Relaxed structures from a DFT study of SiMe3(NHSiMe3) adsorbed on bare InP(110)

They can include metastable forms and reference structures, such as a clean host or a free molecule. Learned potentials proposed many of the starting structures, and made any amorphous part.

A slab (C6H19In30NP30Si2), relaxed in r2SCAN+rVV10 with the first 24 atoms held:
88
Lattice="12.4857 0 0 0 11.7716 0 0 0 33" pbc="T T F"
P 2.082 1.655 5
P 6.243 1.657 5.001
P 10.404 1.655 5
P 2.081 7.543 5.002
P 6.243 7.545 5.001
P 10.405 7.543 5.002
In 0 0.414 5.651
In 4.163 0.413 5.651
In 8.323 0.413 5.651
In 0 6.3 5.651
In 4.162 6.301 5.651
In 8.323 6.301 5.651
In 2.083 2.927 7.23
In 6.243 2.928 7.231
In 10.403 2.927 7.23
In 2.08 8.813 7.234
In 6.243 8.815 7.232
In 10.406 8.813 7.234
P 0 4.403 7.308
P 4.162 4.407 7.311
P 8.323 4.407 7.311
P 0 10.293 7.313
P 4.161 10.292 7.313
P 8.325 10.292 7.313
In 0.001 0.014 9.389
In 4.155 0.018 9.389
In 8.321 0.035 9.363
P 2.076 1.52 9.4
P 6.237 1.522 9.395
P 10.407 1.517 9.385
In 0.001 5.885 9.391
In 4.16 5.883 9.392
In 8.326 5.871 9.435
P 2.082 7.386 9.393
P 6.243 7.368 9.366
P 10.403 7.376 9.383
P 8.316 10.262 11.384
P 12.467 10.269 11.444
In 10.38 2.931 11.537
P 4.17 4.41 11.484
P 12.47 4.416 11.485
In 2.079 8.823 11.539
In 6.255 8.782 11.506
In 10.374 8.781 11.54
P 4.173 10.284 11.453
In 2.076 2.948 11.558
In 6.269 2.939 11.552
P 8.327 4.447 11.566
In 8.321 0.326 13.062
In 0.018 0.38 13.1
In 4.161 0.397 13.116
In 4.157 6.343 13.113
In 12.462 6.336 13.133
In 8.322 6.157 13.494
P 10.384 1.569 13.727
P 6.234 7.595 13.735
P 2.081 1.641 13.782
P 6.279 1.593 13.763
P 2.07 7.562 13.779
P 10.392 7.6 13.784
H 11.104 4.336 14.345
H 5.455 4.487 14.424
H 8.059 3.806 14.977
C 11.313 4.499 15.403
C 5.236 4.585 15.489
N 8.239 4.67 15.501
H 11.782 5.475 15.561
H 12.017 3.72 15.706
H 4.471 5.353 15.652
H 4.815 3.626 15.8
Si 9.758 4.405 16.448
Si 6.765 5.008 16.492
H 7.525 7.396 16.508
H 9.291 1.971 16.575
H 5.835 7.252 16.935
C 6.814 6.786 17.065
H 9.91 6.747 17.249
C 9.689 2.724 17.259
H 10.704 2.412 17.517
H 6.682 2.846 17.73
C 9.901 5.761 17.72
C 6.651 3.904 17.998
H 7.076 6.842 18.124
H 9.091 2.715 18.169
H 10.862 5.635 18.227
H 5.676 4.096 18.458
H 9.125 5.75 18.484
H 7.41 4.094 18.756

A slab (C6H19In30NP30Si2), relaxed in r2SCAN+rVV10 with the first 24 atoms held:
88
Lattice="12.4857 0 0 0 11.7716 0 0 0 33" pbc="T T F"
P 2.082 1.655 5
P 6.243 1.657 5.001
P 10.404 1.655 5
P 2.081 7.543 5.002
P 6.243 7.545 5.001
P 10.405 7.543 5.002
In 0 0.414 5.651
In 4.163 0.413 5.651
In 8.323 0.413 5.651
In 0 6.3 5.651
In 4.162 6.301 5.651
In 8.323 6.301 5.651
In 2.083 2.927 7.23
In 6.243 2.928 7.231
In 10.403 2.927 7.23
In 2.08 8.813 7.234
In 6.243 8.815 7.232
In 10.406 8.813 7.234
P 0 4.403 7.308
P 4.162 4.407 7.311
P 8.323 4.407 7.311
P 0 10.293 7.313
P 4.161 10.292 7.313
P 8.325 10.292 7.313
In 0.001 0.011 9.396
In 4.163 0.008 9.393
In 8.324 0.01 9.396
P 2.083 1.506 9.389
P 6.242 1.507 9.39
P 10.405 1.508 9.387
In 0.006 5.893 9.384
In 4.163 5.896 9.389
In 8.318 5.897 9.387
P 2.083 7.396 9.393
P 6.241 7.398 9.393
P 10.406 7.386 9.381
In 10.405 2.918 11.548
P 0.004 4.396 11.454
P 4.163 4.399 11.461
P 8.321 4.398 11.456
In 2.077 8.821 11.547
In 6.248 8.821 11.548
In 10.406 8.821 11.518
P -0.001 10.3 11.474
P 4.162 10.295 11.48
P 8.326 10.298 11.474
In 2.082 2.916 11.552
In 6.244 2.916 11.553
In 4.163 0.423 13.138
In 0.016 6.284 13.107
In 4.163 6.29 13.115
In 8.31 6.285 13.11
In 8.33 0.367 13.208
In 12.48 0.368 13.207
P 10.407 7.515 13.73
P 2.08 1.657 13.783
P 6.245 1.658 13.783
P 10.405 1.676 13.765
P 2.085 7.533 13.778
P 6.239 7.534 13.779
H 9.169 10.065 14.902
H 11.645 10.069 14.906
H 0.892 10.21 15.308
H 7.434 10.203 15.294
C 8.446 10.451 15.628
C 12.364 10.457 15.636
H 8.557 11.535 15.749
H 12.253 11.542 15.752
H 9.256 7.399 16.445
H 11.568 7.406 16.451
H 0.772 7.616 16.898
H 7.563 7.597 16.883
C 8.586 7.832 17.189
C 12.232 7.843 17.2
Si 8.803 9.676 17.317
Si 12 9.686 17.326
N 10.399 10.092 17.85
H 8.779 7.347 18.149
H 12.037 7.355 18.157
H 6.567 10.204 18.234
H 1.742 10.23 18.255
C 7.596 10.405 18.539
H 10.395 10.88 18.485
C 0.709 10.426 18.553
H 0.591 11.511 18.624
H 7.708 11.49 18.617
H 0.564 10.005 19.55
H 7.737 9.98 19.535

A slab (C6H19In30NP30Si2), relaxed in r2SCAN+rVV10 with the first 24 atoms held:
88
Lattice="12.4857 0 0 0 11.7716 0 0 0 33" pbc="T T F"
P 2.082 1.655 5
P 6.243 1.657 5.001
P 10.404 1.655 5
P 2.081 7.543 5.002
P 6.243 7.545 5.001
P 10.405 7.543 5.002
In 0 0.414 5.651
In 4.163 0.413 5.651
In 8.323 0.413 5.651
In 0 6.3 5.651
In 4.162 6.301 5.651
In 8.323 6.301 5.651
In 2.083 2.927 7.23
In 6.243 2.928 7.231
In 10.403 2.927 7.23
In 2.08 8.813 7.234
In 6.243 8.815 7.232
In 10.406 8.813 7.234
P 0 4.403 7.308
P 4.162 4.407 7.311
P 8.323 4.407 7.311
P 0 10.293 7.313
P 4.161 10.292 7.313
P 8.325 10.292 7.313
In 0.001 0.006 9.4
In 4.16 0.005 9.399
In 8.324 0.006 9.393
P 2.081 1.503 9.384
P 6.243 1.502 9.387
P 10.404 1.502 9.388
In 4.165 5.902 9.383
In 8.325 5.899 9.387
In 12.484 5.899 9.382
P 2.081 7.396 9.395
P 6.245 7.399 9.39
P 10.405 7.398 9.391
P 4.165 4.392 11.443
P 12.481 4.393 11.445
In 2.08 2.918 11.538
In 6.247 2.917 11.544
In 10.403 2.915 11.547
P 8.325 4.4 11.456
In 2.081 8.823 11.549
In 6.236 8.822 11.544
In 10.412 8.822 11.545
P 0.003 10.303 11.489
P 4.159 10.303 11.485
P 8.324 10.294 11.48
In 8.326 0.425 13.135
In 4.177 6.271 13.102
In 8.324 6.292 13.111
In 12.468 6.273 13.105
In 0.004 0.376 13.224
In 4.163 0.378 13.217
P 2.083 1.688 13.76
P 6.25 1.669 13.779
P 10.402 1.667 13.783
P 2.08 7.489 13.756
P 6.243 7.53 13.77
P 10.403 7.534 13.771
H 3.978 9.841 14.832
H 0.291 9.909 14.839
H 3.391 11.36 15.6
C 0.08 10.537 15.712
C 4.103 10.529 15.674
H 11.516 10.844 15.705
H 5.125 10.916 15.695
H 0.722 11.426 15.707
H 11.982 7.393 16.541
H 2.123 8.085 16.596
H 4.815 7.483 16.677
N 2.107 8.916 17.182
H 10.776 8.394 17.333
Si 0.496 9.535 17.267
Si 3.69 9.601 17.274
C 11.822 8.082 17.374
C 4.912 8.212 17.486
H 5.942 8.575 17.465
H 11.981 7.532 18.304
H 4.75 7.693 18.433
H 3.221 11.731 18.479
H 0.878 11.578 18.649
C 0.286 10.666 18.735
C 3.805 10.829 18.672
H 11.724 10.964 18.823
H 4.844 11.139 18.805
H 3.46 10.398 19.614
H 0.571 10.165 19.662
